Relaxed structures: W(110) on Nb2C(01−12) (anti-CdI2 structure)

The metal film is strained to fit the substrate, and the learned potential PET-MAD placed it. DFT then relaxed the substrate's upper half and the film's two nearest planes, with the rest of the film rigid.

The interface (20 C, 40 Nb and 52 W atoms), relaxed in r2SCAN+rVV10:
112
Lattice="3.1269 7.3519 0 -9.3808 7.3519 0 0 0 27.5523" pbc="T T F"
Nb -4.689 5.429 5.5
Nb -1.562 5.429 5.5
Nb 1.565 5.429 5.5
Nb -4.689 12.781 5.5
C -3.125 3.944 5.636
C 0.002 3.944 5.636
C -6.252 11.295 5.636
C -3.125 11.296 5.636
Nb -1.561 2.507 6.082
Nb -7.815 9.859 6.082
Nb -4.688 9.859 6.082
Nb -1.561 9.859 6.082
Nb 0 0.142 7.195
Nb -6.253 7.494 7.195
Nb -3.126 7.494 7.195
Nb 0 7.494 7.195
C -4.69 5.982 7.532
C -1.563 5.982 7.532
C 1.564 5.982 7.532
C -4.69 13.334 7.532
Nb -3.127 4.488 7.851
Nb 0 4.488 7.851
Nb -6.254 11.84 7.851
Nb -3.127 11.84 7.851
Nb -1.563 2.136 9.018
Nb -7.817 9.488 9.018
Nb -4.69 9.488 9.018
Nb -1.563 9.488 9.018
C 0 0.628 9.327
C -6.254 7.98 9.327
C -3.127 7.98 9.327
C 0 7.98 9.327
Nb -7.812 6.478 9.635
Nb -4.686 6.474 9.636
Nb -1.569 6.466 9.641
Nb 1.558 6.462 9.642
Nb -3.126 4.116 10.81
Nb -3.128 11.53 10.785
Nb 0.014 4.151 11
Nb -6.27 11.528 10.954
C -1.556 2.61 11.071
C -7.82 9.964 11.097
C -4.684 9.992 11.061
C -1.577 9.98 11.068
Nb -0.003 1.09 11.457
Nb -0.025 8.434 11.456
Nb -6.226 8.49 11.462
Nb -3.132 8.457 11.476
Nb -1.633 6.089 12.695
Nb -4.622 6.162 12.71
Nb -7.723 6.259 12.676
C -3.148 4.565 12.947
Nb 1.534 6.212 12.889
C -3.094 12.129 12.924
Nb -1.636 10.506 13.118
Nb -4.591 10.579 13.116
Nb -1.697 2.964 13.16
Nb -7.705 10.443 13.22
C -0.012 4.651 13.341
C -6.216 12.141 13.477
W -5.749 8.055 15.004
W -6.026 5.206 15.121
W -0.579 8.725 15.122
W -3.419 4.278 15.208
W -0.785 5.986 15.242
W -3.252 7.048 15.156
W 1.786 7.678 15.236
W -5.383 13.624 15.23
W 1.499 4.763 15.323
W -3.072 9.742 15.336
W -8.125 9.059 15.359
W -5.607 10.813 15.426
W -0.934 3.135 15.499
W -4.614 6.149 17.407
W -6.998 7.219 17.447
W -0.042 1.015 17.517
W -2.454 2.203 17.486
W -2.2 5.051 17.488
W 0.448 6.727 17.482
W -1.952 7.831 17.463
W -4.389 8.93 17.479
W -6.796 10.048 17.543
W -1.712 10.669 17.462
W -4.125 11.786 17.486
W -6.535 12.93 17.534
W 0.219 3.902 17.589
W -1.121 3.023 19.727
W -3.526 4.154 19.727
W 1.525 4.72 19.727
W -5.931 5.285 19.727
W -0.88 5.851 19.727
W -3.285 6.982 19.727
W 1.766 7.548 19.727
W -5.691 8.113 19.727
W -0.64 8.679 19.727
W -8.096 9.244 19.727
W -3.045 9.81 19.727
W -5.45 10.941 19.727
W -5.21 13.768 19.727
W -0.038 1.044 21.963
W -2.443 2.175 21.963
W 0.202 3.872 21.963
W -2.203 5.003 21.963
W -4.608 6.134 21.963
W 0.443 6.699 21.963
W -7.014 7.265 21.963
W -1.962 7.83 21.963
W -4.368 8.961 21.963
W -6.773 10.092 21.963
W -1.722 10.658 21.963
W -4.127 11.789 21.963
W -6.532 12.92 21.963

The substrate's slab alone (20 C and 40 Nb atoms), relaxed in r2SCAN+rVV10:
60
Lattice="3.1269 7.3519 0 -9.3808 7.3519 0 0 0 27.5523" pbc="T T F"
Nb -4.689 5.429 5.5
Nb -1.562 5.429 5.5
Nb 1.565 5.429 5.5
Nb -4.689 12.781 5.5
C -3.125 3.944 5.636
C 0.002 3.944 5.636
C -6.252 11.295 5.636
C -3.125 11.296 5.636
Nb -1.561 2.507 6.082
Nb -7.815 9.859 6.082
Nb -4.688 9.859 6.082
Nb -1.561 9.859 6.082
Nb 0 0.142 7.195
Nb -6.253 7.494 7.195
Nb -3.126 7.494 7.195
Nb 0 7.494 7.195
C -4.69 5.982 7.532
C -1.563 5.982 7.532
C 1.564 5.982 7.532
C -4.69 13.334 7.532
Nb -3.127 4.488 7.851
Nb 0 4.488 7.851
Nb -6.254 11.84 7.851
Nb -3.127 11.84 7.851
Nb -1.563 2.136 9.018
Nb -7.817 9.488 9.018
Nb -4.69 9.488 9.018
Nb -1.563 9.488 9.018
C 0 0.628 9.327
C -6.254 7.98 9.327
C -3.127 7.98 9.327
C 0 7.98 9.327
Nb -7.817 6.476 9.642
Nb -4.69 6.476 9.642
Nb -1.563 6.476 9.642
Nb 1.564 6.476 9.642
Nb -3.131 4.119 10.803
Nb -0.004 4.119 10.803
Nb -6.258 11.47 10.803
Nb -3.131 11.47 10.803
C -1.566 2.626 11.122
C -7.82 9.978 11.122
C -4.693 9.978 11.122
C -1.566 9.978 11.122
Nb 0 1.115 11.461
Nb -6.254 8.467 11.461
Nb -3.127 8.467 11.461
Nb 0 8.467 11.461
Nb -4.695 6.101 12.57
Nb -1.568 6.101 12.57
Nb 1.559 6.101 12.57
Nb -4.695 13.453 12.57
C -3.131 4.66 13.018
C -0.004 4.66 13.018
C -6.258 12.012 13.018
C -3.131 12.012 13.018
Nb -1.567 3.179 13.155
Nb -7.821 10.531 13.155
Nb -4.694 10.531 13.155
Nb -1.567 10.531 13.155

The strained film alone (52 W atoms), relaxed in r2SCAN+rVV10:
52
Lattice="3.1269 7.3519 0 -9.3808 7.3519 0 0 0 27.5523" pbc="T T F"
W -1.102 2.401 15.397
W -3.507 3.532 15.397
W 1.544 4.098 15.397
W -5.912 4.663 15.397
W -0.861 5.229 15.397
W -3.267 6.36 15.397
W 1.785 6.926 15.397
W -5.672 7.491 15.397
W -0.621 8.057 15.397
W -8.077 8.622 15.397
W -3.026 9.188 15.397
W -5.431 10.319 15.397
W -5.191 13.146 15.397
W -0.024 0.424 17.554
W 0.217 3.251 17.554
W -2.189 4.382 17.554
W -4.594 5.513 17.554
W 0.457 6.079 17.554
W -6.999 6.644 17.554
W -1.948 7.21 17.554
W -4.353 8.341 17.554
W 0.698 8.907 17.554
W -6.759 9.472 17.554
W -1.708 10.038 17.554
W -4.113 11.169 17.554
W -6.518 12.3 17.554
W -1.109 2.402 19.789
W -3.515 3.533 19.789
W 1.536 4.099 19.789
W -5.92 4.664 19.789
W -0.869 5.23 19.789
W -3.274 6.361 19.789
W 1.777 6.926 19.789
W -5.679 7.492 19.789
W -0.628 8.057 19.789
W -8.085 8.623 19.789
W -3.034 9.188 19.789
W -5.439 10.319 19.789
W -5.198 13.147 19.789
W -0.027 0.423 22.024
W 0.214 3.25 22.024
W -2.192 4.381 22.024
W -4.597 5.513 22.024
W 0.454 6.078 22.024
W -7.002 6.644 22.024
W -1.951 7.209 22.024
W -4.356 8.34 22.024
W 0.695 8.906 22.024
W -6.762 9.471 22.024
W -1.711 10.037 22.024
W -4.116 11.168 22.024
W -6.521 12.299 22.024
